Relaxed structures: P63/mmc La(0001) on P-3m1 SrZn2As2(10-11)

11 cells of La(0001) on 4 of SrZn2As2(10-11), with [5-4-10] along [01-1-1]; the film is strained by +4.6% and −2.7% in the plane and −1.1% along its normal. The learned potential PET-MAD placed the film on the substrate, for up to three pairs of terminations. DFT then relaxed up to 6 Å on each side of the interface, with the rest of the substrate held and the rest of the film rigid, and the same atoms of each slab alone.

The strained slab of P63/mmc La(0001) alone (La44), relaxed in r2SCAN+rVV10:
44
Lattice="-6.3034 8.1093 0 -10.5056 -8.1093 0 0 0 22.4" pbc="T T F"
La -10.927 -6.31 7.013
La -8.646 -3.351 6.998
La -12.306 -2.602 6.987
La -2.77 -1.086 6.991
La -6.394 -0.39 7
La -10.013 0.351 7.014
La -13.627 1.054 7.01
La -4.056 2.526 7.015
La -7.681 3.259 6.966
La -11.309 4.034 6.978
La -5.424 6.288 6.975
La -10.694 -4.083 9.746
La -3.814 4.716 9.743
La -7.439 5.451 9.732
La -7.063 -4.84 9.778
La -4.749 -1.898 9.763
La -8.365 -1.184 9.768
La -11.984 -0.466 9.773
La -15.615 0.269 9.808
La -2.432 1.01 9.806
La -6.081 1.756 9.786
La -9.718 2.49 9.78
La -9.118 -5.709 12.837
La -12.747 -4.971 12.837
La -6.826 -2.76 12.837
La -10.455 -2.023 12.837
La -14.084 -1.285 12.837
La -0.904 -0.548 12.837
La -4.533 0.189 12.837
La -8.163 0.926 12.837
La -11.792 1.664 12.837
La -5.87 3.875 12.837
La -9.5 4.612 12.837
La -7.157 -4.944 15.587
La -10.786 -4.207 15.587
La -4.865 -1.995 15.587
La -8.494 -1.258 15.587
La -12.123 -0.521 15.587
La -15.752 0.216 15.587
La -2.572 0.953 15.587
La -6.202 1.691 15.587
La -9.831 2.428 15.587
La -3.909 4.64 15.587
La -7.539 5.377 15.587
